Relaxed surfaces of AlNaSi (P4/nmm)

Miller indices refer to the conventional cell with roughly a = 4.1 Å, c = 7.3 Å. A slab's termination, or an adsorbate's site, needn't be the most stable one. Unless it was free, the lattice is the bulk crystal's, which may come from another functional.

A (001) slab (4 Al, 4 Na and 4 Si atoms), relaxed in r2SCAN+rVV10:
12
Lattice="4.1 0 0 0 4.1 0 0 0 27.4101" pbc="T T F"
Na 3.075 3.075 7.448
Si 1.025 1.025 8.516
Al 3.075 1.025 10.057
Al 1.025 3.075 10.057
Si 3.075 3.075 11.585
Na 1.025 1.025 12.703
Na 3.075 3.075 14.707
Si 1.025 1.025 15.825
Al 3.075 1.025 17.354
Al 1.025 3.075 17.354
Si 3.075 3.075 18.895
Na 1.025 1.025 19.962

A (101) slab (8 Al, 8 Na and 8 Si atoms), relaxed in r2SCAN+rVV10:
24
Lattice="4.1 0 0 0 8.3654 0 0 0 28.3052" pbc="T T F"
Na 3.075 0.725 7.554
Al 3.075 5.832 8.093
Si 1.025 7.111 8.535
Si 3.075 3.485 8.896
Al 1.025 4.782 9.691
Na 1.025 1.524 10.174
Na 3.075 7.136 11.037
Al 3.075 3.848 11.472
Si 1.025 5.163 12.243
Si 3.075 1.509 12.497
Al 1.025 2.83 13.264
Na 1.025 7.893 13.75
Na 3.075 5.146 14.555
Al 3.075 1.844 15.041
Si 1.025 3.165 15.808
Si 3.075 7.876 16.062
Al 1.025 0.827 16.833
Na 1.025 5.903 17.268
Na 3.075 3.15 18.132
Al 3.075 8.257 18.614
Si 1.025 1.189 19.409
Si 3.075 5.928 19.771
Al 1.025 7.208 20.212
Na 1.025 3.949 20.751

A (212) slab (14 Al, 14 Na and 14 Si atoms), relaxed in r2SCAN+rVV10:
42
Lattice="8.3654 0 0 -2.0094 8.9448 0 0 0 26.3631" pbc="T T F"
Na -1.327 7.84 7.434
Si 7.096 1.143 7.766
Al 3.869 8.025 8.066
Si 1.466 8.374 8.739
Al 4.95 1.502 8.804
Na 7.069 3.934 8.894
Na 1.503 1.792 9.006
Si 5.121 6.27 9.302
Al 3.878 4.184 9.646
Al 2.8 6.746 10.299
Si 1.498 4.552 10.363
Na -0.487 6.923 10.679
Na 7.176 0.196 10.764
Al 3.818 0.372 11.13
Si 5.162 2.569 11.108
Al 2.805 2.995 11.967
Si 1.496 0.81 12.066
Na -0.471 3.215 12.316
Na 5.157 5.417 12.34
Si 3.145 7.752 12.668
Al 1.853 5.566 12.761
Al 0.812 8.187 13.603
Si -0.48 6.002 13.695
Na 5.145 1.594 14.047
Na 5.873 8.337 14.023
Si 3.178 3.998 14.297
Al 1.869 1.813 14.396
Al 0.856 4.437 15.233
Si -0.488 2.24 15.255
Na 5.863 4.613 15.599
Na 3.152 6.83 15.684
Si 3.176 0.256 16
Al -0.135 7.008 16.064
Al 0.796 0.625 16.717
Si 5.909 7.484 17.061
Na 3.172 3.016 17.357
Na 5.971 0.874 17.469
Al -0.276 3.306 17.559
Si 1.199 5.38 17.625
Al -1.204 5.729 18.297
Si 5.944 3.665 18.597
Na 3.991 5.913 18.929

A (111) slab (10 Al, 10 Na and 10 Si atoms), relaxed in r2SCAN+rVV10:
30
Lattice="5.7982 0 0 2.8991 7.8469 0 0 0 27.1621" pbc="T T F"
Si 5.798 0.8 7.484
Na 2.899 1.785 7.541
Al 4.266 6.851 8.334
Al 7.331 6.851 8.334
Na 5.798 3.74 8.395
Si 2.899 4.772 8.867
Si 5.798 7.623 10.215
Na 5.798 0.876 10.585
Al 4.319 5.652 10.9
Al 7.277 5.652 10.9
Na 2.899 2.689 11.156
Si 5.798 3.725 11.65
Si 2.899 6.581 12.824
Na 5.798 7.632 13.247
Al 4.357 4.634 13.581
Al 7.239 4.634 13.581
Na 5.798 1.635 13.915
Si 2.899 2.686 14.338
Si 5.798 5.542 15.512
Na 2.899 6.578 16.007
Al 1.479 3.616 16.262
Al 4.319 3.616 16.262
Na 2.899 0.545 16.577
Si 5.798 1.645 16.947
Si 2.899 4.495 18.295
Al 1.532 2.417 18.828
Al 4.266 2.417 18.828
Na 5.798 5.527 18.767
Na 2.899 7.483 19.621
Si 2.899 0.62 19.678

A (313) slab (18 Al, 18 Na and 18 Si atoms), relaxed in r2SCAN+rVV10:
54
Lattice="8.3654 0 0 -2.0094 12.8085 0 0 0 26.0537" pbc="T T F"
Na -1.341 11.123 7.488
Si 7.074 0.491 8.092
Al 3.844 11.222 8.122
Na 7.08 7.094 8.616
Si 1.449 11.468 8.845
Si 5.101 9.317 9.092
Al 4.922 0.717 9.172
Al 3.827 7.217 9.165
Na 1.494 0.954 9.404
Na 7.085 3.091 9.558
Si 1.483 7.47 9.941
Si 5.124 5.352 10.155
Al 2.792 9.653 10.181
Al 3.89 3.236 10.31
Na -0.489 9.798 10.593
Na 5.157 11.956 10.937
Si 1.511 3.509 11.07
Al 2.818 5.696 11.26
Al 1.808 12.088 11.339
Si 5.152 1.465 11.609
Na -0.483 5.824 11.666
Na 5.15 8.036 11.991
Si -0.515 12.4 12.332
Al 1.841 8.157 12.418
Al 2.779 1.766 12.492
Si 3.153 10.342 12.648
Na 7.891 1.886 12.871
Na 5.148 4.097 13.183
Si -0.489 8.449 13.405
Al 1.895 4.217 13.561
Al 0.824 10.634 13.636
Si 3.179 6.392 13.722
Na 5.88 10.755 14.063
Na 5.157 0.159 14.388
Si -0.478 4.518 14.445
Al 0.856 6.704 14.714
Al 1.856 0.286 14.794
Si 3.164 2.474 14.984
Na 5.873 6.835 15.117
Na 3.154 8.994 15.461
Al 0.784 2.747 15.743
Si 7.916 0.631 15.899
Al -0.127 9.138 15.873
Si 1.181 11.322 16.113
Na 5.954 2.892 16.496
Na 3.18 5.029 16.65
Al -0.248 5.266 16.882
Al -1.162 11.574 16.888
Si 5.929 9.475 16.962
Si 1.216 7.323 17.208
Na 3.95 11.698 17.438
Al -1.179 7.569 17.931
Si 5.965 5.491 17.961
Na 4.006 7.668 18.565

A (302) slab (16 Al, 16 Na and 16 Si atoms), relaxed in r2SCAN+rVV10:
48
Lattice="4.1 0 0 0 23.3616 0 0 0 25.6974" pbc="T T F"
Al 3.075 23.117 7.707
Na 3.075 17.975 7.852
Si 1.025 1.059 8.026
Al 3.075 14.811 8.808
Si 3.075 20.856 8.808
Na 1.025 3.915 8.99
Na 3.075 9.676 9.042
Si 1.025 16.14 9.094
Al 1.025 22.294 9.423
Si 3.075 12.595 9.924
Al 3.075 6.557 10.111
Si 1.025 7.854 10.334
Na 1.025 19.111 10.34
Na 3.075 1.393 10.359
Al 1.025 14.002 10.545
Si 3.075 4.341 11.326
Al 3.075 21.556 11.296
Na 1.025 10.863 11.509
Na 3.075 16.52 11.556
Al 1.025 5.761 11.875
Si 1.025 22.974 11.923
Al 3.075 13.315 12.427
Si 3.075 19.411 12.671
Na 3.075 8.242 12.839
Na 1.025 2.535 12.858
Si 1.025 14.728 13.026
Al 1.025 20.824 13.271
Al 3.075 5.016 13.823
Si 3.075 11.165 13.775
Na 1.025 17.619 14.141
Na 3.075 23.276 14.189
Si 1.025 6.437 14.372
Al 1.025 12.583 14.401
Al 3.075 20.137 15.152
Na 1.025 9.385 15.338
Si 3.075 2.924 15.363
Na 3.075 15.028 15.358
Al 1.025 4.22 15.587
Si 1.025 21.544 15.774
Al 3.075 11.845 16.274
Si 3.075 17.999 16.604
Na 1.025 1.101 16.655
Na 3.075 6.863 16.707
Si 1.025 13.283 16.89
Al 1.025 19.328 16.89
Si 3.075 9.719 17.671
Na 1.025 16.164 17.845
Al 1.025 11.022 17.991

A (100) slab (8 Al, 8 Na and 8 Si atoms), relaxed in r2SCAN+rVV10:
24
Lattice="4.1 0 0 0 7.2918 0 0 0 29.1698" pbc="T T F"
Si 3.075 1.565 7.434
Na 3.075 4.66 7.367
Al 1.025 0.267 7.584
Si 1.025 5.776 9.408
Al 3.075 0.035 9.48
Na 1.025 2.721 9.523
Al 1.025 0.02 11.518
Na 3.075 4.668 11.484
Si 3.075 1.537 11.561
Si 1.025 5.757 13.536
Na 1.025 2.657 13.58
Al 3.075 7.28 13.583
Al 1.025 0.012 15.587
Si 3.075 1.535 15.634
Na 3.075 4.635 15.59
Si 1.025 5.755 17.609
Na 1.025 2.624 17.686
Al 3.075 7.272 17.652
Na 3.075 4.57 19.647
Al 1.025 7.256 19.69
Si 3.075 1.516 19.762
Al 3.075 7.025 21.585
Si 1.025 5.727 21.736
Na 1.025 2.632 21.803

A (201) slab (12 Al, 12 Na and 12 Si atoms), relaxed in r2SCAN+rVV10:
36
Lattice="4.1 0 0 0 15.1489 0 0 0 27.2003" pbc="T T F"
Na 3.075 1.696 7.562
Si 3.075 4.662 8.262
Al 1.025 5.86 8.761
Al 3.075 13.791 8.865
Si 1.025 15.133 9.002
Na 3.075 8.692 9.347
Na 1.025 2.962 9.989
Si 3.075 11.687 10.18
Al 3.075 5.595 10.644
Al 1.025 13.135 10.655
Si 1.025 7.11 10.986
Na 3.075 0.582 11.437
Na 1.025 10.107 11.869
Si 3.075 3.585 12.246
Al 1.025 5.058 12.594
Al 3.075 12.654 12.6
Si 1.025 14.115 13.054
Na 3.075 7.638 13.264
Na 1.025 1.962 13.936
Si 3.075 10.635 14.146
Al 3.075 4.543 14.606
Al 1.025 12.096 14.601
Si 1.025 6.016 14.954
Na 3.075 14.642 15.331
Na 1.025 9.019 15.764
Si 3.075 2.491 16.214
Al 3.075 11.615 16.545
Al 1.025 4.005 16.557
Si 1.025 13.063 17.02
Na 3.075 6.638 17.211
Na 1.025 0.909 17.853
Si 3.075 9.617 18.198
Al 1.025 10.958 18.335
Al 3.075 3.741 18.44
Si 1.025 4.939 18.938
Na 1.025 7.905 19.639

A (211) slab (12 Al, 12 Na and 12 Si atoms), relaxed in r2SCAN+rVV10:
36
Lattice="8.3654 0 0 4.0189 8.24 0 0 0 25.6338" pbc="T T F"
Si 4.926 7.355 7.515
Na 7.638 6.053 8.064
Al 11.172 6.42 8.104
Na 2.796 1.28 8.266
Al 8.019 0.608 8.934
Si 2.78 4.187 9.16
Si 9.615 8.113 9.234
Na 5.534 2.884 9.801
Al 8.988 3.272 9.862
Na 4.886 6.279 10.454
Al 9.906 5.887 10.597
Si 7.533 4.967 11.044
Si 0.858 1.105 11.131
Al 6.851 0.204 11.486
Na 7.593 8.064 11.565
Na 2.851 3.228 12.149
Al 7.834 2.805 12.405
Si 5.515 1.9 12.843
Si 11.216 6.26 12.791
Al 8.897 5.355 13.228
Na 5.515 4.932 13.485
Na 0.773 0.096 14.069
Al 9.879 7.957 14.148
Si 7.508 7.055 14.503
Si 9.198 3.194 14.59
Al 6.825 2.274 15.037
Na 3.48 1.881 15.179
Al 7.743 4.888 15.772
Na 2.831 5.276 15.832
Si 7.115 0.047 16.4
Si 5.585 3.973 16.474
Al 8.712 7.552 16.7
Na 5.569 6.88 17.368
Al 5.559 1.74 17.529
Na 9.093 2.107 17.57
Si 3.439 0.805 18.119

A (301) slab (16 Al, 16 Na and 16 Si atoms), relaxed in r2SCAN+rVV10:
48
Lattice="4.1 0 0 0 22.2562 0 0 0 26.605" pbc="T T F"
Na 3.075 2.015 7.511
Si 3.075 5.04 7.994
Al 1.025 6.281 8.381
Na 3.075 9.23 8.703
Si 1.025 0.439 9.087
Al 3.075 21.356 9.11
Si 3.075 12.279 9.276
Al 1.025 13.511 9.697
Na 1.025 3.496 9.845
Na 3.075 16.333 10.057
Al 3.075 6.188 10.278
Si 1.025 7.728 10.481
Si 3.075 19.383 10.652
Al 1.025 20.884 10.951
Na 1.025 10.745 11.15
Na 3.075 1.258 11.485
Al 3.075 13.357 11.601
Si 1.025 14.906 11.85
Si 3.075 4.326 12.058
Al 1.025 5.831 12.273
Na 1.025 17.95 12.49
Na 3.075 8.45 12.722
Al 3.075 20.547 12.96
Si 1.025 22.046 13.239
Si 3.075 11.523 13.366
Al 1.025 13.022 13.645
Na 1.025 2.863 13.883
Na 3.075 15.619 14.115
Al 3.075 5.482 14.332
Si 1.025 6.987 14.547
Si 3.075 18.663 14.755
Al 1.025 20.212 15.004
Na 1.025 10.055 15.12
Na 3.075 0.568 15.455
Al 3.075 12.685 15.654
Si 1.025 14.186 15.953
Si 3.075 3.585 16.124
Al 1.025 5.125 16.327
Na 1.025 17.236 16.548
Na 3.075 7.817 16.76
Al 3.075 20.058 16.908
Si 1.025 21.29 17.329
Si 3.075 10.874 17.518
Al 1.025 12.213 17.495
Na 1.025 2.083 17.902
Al 3.075 5.032 18.224
Si 1.025 6.273 18.61
Na 1.025 9.298 19.094

A (312) slab (18 Al, 18 Na and 18 Si atoms), relaxed in r2SCAN+rVV10:
54
Lattice="9.3161 0 0 2.0986 10.7705 0 0 0 26.0129" pbc="T T F"
Si 10.281 10.746 7.516
Al 8.36 2.356 7.744
Na 3.719 4.673 7.811
Na 7.824 9.115 8.347
Si 6.345 3.457 8.652
Si 1.234 3.097 8.796
Na 1.885 8.272 8.846
Al 0.772 0.589 8.872
Al 6.601 5.871 8.894
Na 3.89 1.8 9.574
Si 4.545 7.011 9.671
Al 8.442 4.075 9.97
Si 8.719 6.627 9.975
Al 4.699 9.433 10.083
Na 7.219 0.939 10.344
Na 2.078 5.304 10.807
Al 6.593 7.536 11.144
Al 0.906 2.189 11.195
Si 6.873 10.091 11.193
Si 2.692 10.396 11.253
Na 5.431 4.396 11.477
Na 9.594 8.723 12.019
Al 2.742 0.281 12.433
Si 8.131 3.113 12.354
Al 8.399 5.639 12.368
Si 3.019 2.795 12.499
Na 3.63 7.861 12.688
Na 5.686 1.503 13.325
Si 6.297 6.569 13.514
Al 0.917 3.725 13.645
Al 6.574 9.084 13.58
Si 10.501 6.251 13.659
Na 9.038 0.641 13.994
Na 3.885 4.968 14.536
Al 8.41 7.175 14.818
Si 8.722 9.739 14.76
Si 4.542 10.043 14.82
Al 2.723 1.828 14.869
Na 7.239 4.06 15.206
Na 2.097 8.425 15.669
Al 6.716 10.702 15.93
Si 0.597 2.737 16.038
Al 10.19 5.29 16.043
Si 4.772 2.354 16.342
Na 5.426 7.564 16.439
Al 2.715 3.493 17.119
Al 8.544 8.775 17.141
Na 7.431 1.093 17.167
Si 8.082 6.267 17.217
Si 2.971 5.907 17.361
Na 1.492 0.25 17.666
Na 5.597 4.692 18.202
Al 10.272 7.009 18.269
Si 10.45 9.388 18.497

A (301) slab (16 Al, 16 Na and 16 Si atoms), relaxed in r2SCAN+rVV10:
48
Lattice="4.1 0 0 0 22.2562 0 0 0 25.2617" pbc="T T F"
Na 3.075 2.136 7.45
Al 3.075 14.287 7.772
Si 1.025 15.633 7.882
Si 3.075 5.14 7.962
Al 1.025 6.36 8.402
Na 1.025 18.602 8.361
Na 3.075 9.217 8.721
Si 1.025 0.515 9.025
Al 3.075 21.445 9.021
Si 3.075 12.241 9.233
Al 1.025 13.774 9.613
Na 1.025 3.575 9.815
Na 3.075 16.363 10.137
Al 3.075 6.196 10.294
Si 1.025 7.734 10.561
Si 3.075 19.465 10.589
Al 1.025 20.977 10.896
Na 1.025 10.836 11.091
Na 3.075 1.294 11.444
Al 3.075 13.371 11.575
Si 1.025 14.882 11.948
Si 3.075 4.338 12.06
Al 1.025 5.833 12.316
Na 1.025 17.926 12.475
Na 3.075 8.476 12.787
Al 3.075 20.569 12.945
Si 1.025 22.064 13.202
Si 3.075 11.52 13.313
Al 1.025 13.031 13.686
Na 1.025 2.852 13.818
Na 3.075 15.566 14.171
Al 3.075 5.425 14.365
Si 1.025 6.937 14.673
Si 3.075 18.668 14.701
Al 1.025 20.206 14.968
Na 1.025 10.039 15.125
Na 3.075 0.571 15.447
Al 3.075 12.628 15.649
Si 1.025 14.161 16.029
Si 3.075 3.631 16.237
Al 1.025 4.957 16.24
Na 1.025 17.185 16.54
Na 3.075 7.8 16.9
Al 3.075 20.042 16.86
Si 1.025 21.262 17.299
Si 3.075 10.769 17.38
Al 1.025 12.115 17.49
Na 1.025 2.01 17.811
